Relaxed surfaces of Hf7N6Sn2 (P-6m2)

Miller indices refer to the conventional cell with roughly a = 3.2 Å, c = 23.3 Å. A slab's termination, or an adsorbate's site, needn't be the most stable one. Unless it was free, the lattice is the bulk crystal's, which may come from another functional.

A (0001) slab (7 Hf, 6 N and 2 Sn atoms), relaxed in r2SCAN:
15
Lattice="3.2045 0 0 -1.6023 2.7752 0 0 0 35.5151" pbc="T T F"
Sn 0 1.85 7.344
Hf 0 0 9.91
N 1.602 0.925 11.189
Hf 0 1.85 12.445
N 0 0 13.802
Hf 1.602 0.925 15.117
N 0 1.85 16.369
Hf 0 0 17.758
N 0 1.85 19.146
Hf 1.602 0.925 20.398
N 0 0 21.713
Hf 0 1.85 23.07
N 1.602 0.925 24.326
Hf 0 0 25.605
Sn 0 1.85 28.172

A (10-10) slab (28 Hf, 24 N and 8 Sn atoms), relaxed in r2SCAN with the first 34 atoms held:
60
Lattice="3.2045 0 0 0 23.4369 0 0 0 29.801" pbc="T T F"
Hf 1.602 2.639 12.125
N 1.602 6.539 12.125
N 1.602 16.898 12.125
Hf 1.602 20.798 12.125
Hf 0 0 13.05
N 0 3.96 13.05
Hf 0 7.868 13.05
Hf 0 15.569 13.05
N 0 19.477 13.05
N 1.602 1.386 13.975
Hf 1.602 5.311 13.975
Sn 1.602 10.258 13.975
Sn 1.602 13.179 13.975
Hf 1.602 18.126 13.975
N 1.602 22.05 13.975
Hf 0 2.639 14.9
N 0 6.539 14.9
N 0 16.898 14.9
Hf 0 20.798 14.9
Hf 1.602 0 15.826
N 1.602 3.96 15.826
Hf 1.602 7.868 15.826
Hf 1.602 15.569 15.826
N 1.602 19.477 15.826
N 0 1.386 16.751
Hf 0 5.311 16.751
Sn 0 10.258 16.751
Sn 0 13.179 16.751
Hf 0 18.126 16.751
N 0 22.05 16.751
Hf 1.602 2.639 17.676
N 1.602 6.539 17.676
N 1.602 16.898 17.676
Hf 1.602 20.798 17.676
Hf 0 0 7.809
N 1.602 1.42 8.451
N 1.602 22.017 8.451
Hf 0 2.617 9.469
Hf 0 20.82 9.469
N 1.602 4.005 10.237
N 1.602 19.432 10.237
Hf 1.602 0 10.346
N 0 1.391 11.208
N 0 22.045 11.208
Hf 0 5.187 11.293
Hf 0 18.25 11.293
N 0 3.886 18.61
Hf 0 7.893 18.563
Hf 0 15.544 18.563
N 0 19.551 18.61
Hf 1.602 5.307 19.426
Hf 1.602 18.13 19.426
Sn 1.602 10.269 19.731
Sn 1.602 13.168 19.731
N 0 6.447 20.472
N 0 16.989 20.472
Hf 1.602 7.758 21.217
Hf 1.602 15.679 21.217
Sn 0 10.011 22.652
Sn 0 13.426 22.652

A (10-11) slab (28 Hf, 24 N and 8 Sn atoms), relaxed in r2SCAN with the first 37 atoms held:
60
Lattice="3.2045 0 0 1.6023 23.6006 0 0 0 30.9045" pbc="T T F"
Hf 1.602 15.134 12.087
Hf 1.602 2.076 12.403
N 1.602 19.016 12.546
Sn 3.205 12.653 12.724
N 1.602 5.95 12.862
Hf 1.602 22.948 13.012
Hf 3.205 17.565 13.306
N 3.205 3.28 13.477
N 3.205 21.462 13.767
Hf 3.205 7.161 13.937
N 1.602 0.615 14.094
N 1.602 16.237 14.08
Hf 1.602 20.11 14.539
Hf 1.602 4.513 14.555
Hf 3.205 14.808 14.843
Sn 1.602 9.425 15.137
Hf 3.205 1.75 15.159
N 3.205 18.689 15.302
Sn 1.602 12.326 15.48
N 3.205 5.624 15.618
Hf 3.205 22.622 15.768
Hf 1.602 17.239 16.062
N 1.602 2.953 16.233
N 1.602 21.136 16.523
Hf 1.602 6.835 16.693
N 3.205 0.289 16.849
N 3.205 15.91 16.836
Hf 3.205 4.186 17.311
Hf 3.205 19.784 17.295
Hf 1.602 14.482 17.599
Hf 1.602 1.424 17.915
Sn 3.205 9.099 17.893
N 1.602 18.363 18.058
Sn 3.205 12 18.236
N 1.602 5.297 18.374
Hf 3.205 16.912 18.818
N 3.205 2.627 18.989
Hf 1.602 23.539 7.817
N 3.205 22.053 8.296
N 1.602 1.277 8.62
Hf 1.602 20.752 9.169
Hf 3.205 2.354 9.766
N 3.205 19.29 9.775
Hf 3.205 23.246 10.338
N 1.602 3.647 10.684
Hf 1.602 17.954 10.664
N 1.602 21.751 11.037
N 3.205 16.487 11.239
N 3.205 0.932 11.348
Hf 3.205 20.395 11.832
Hf 3.205 4.7 11.875
Hf 3.205 6.563 19.423
N 1.602 15.652 19.688
Hf 1.602 3.885 19.962
Hf 3.205 14.213 20.22
Sn 1.602 8.819 20.977
N 3.205 4.876 21.135
Sn 1.602 11.83 21.231
Hf 1.602 6.066 22.034
Sn 3.205 7.953 23.854
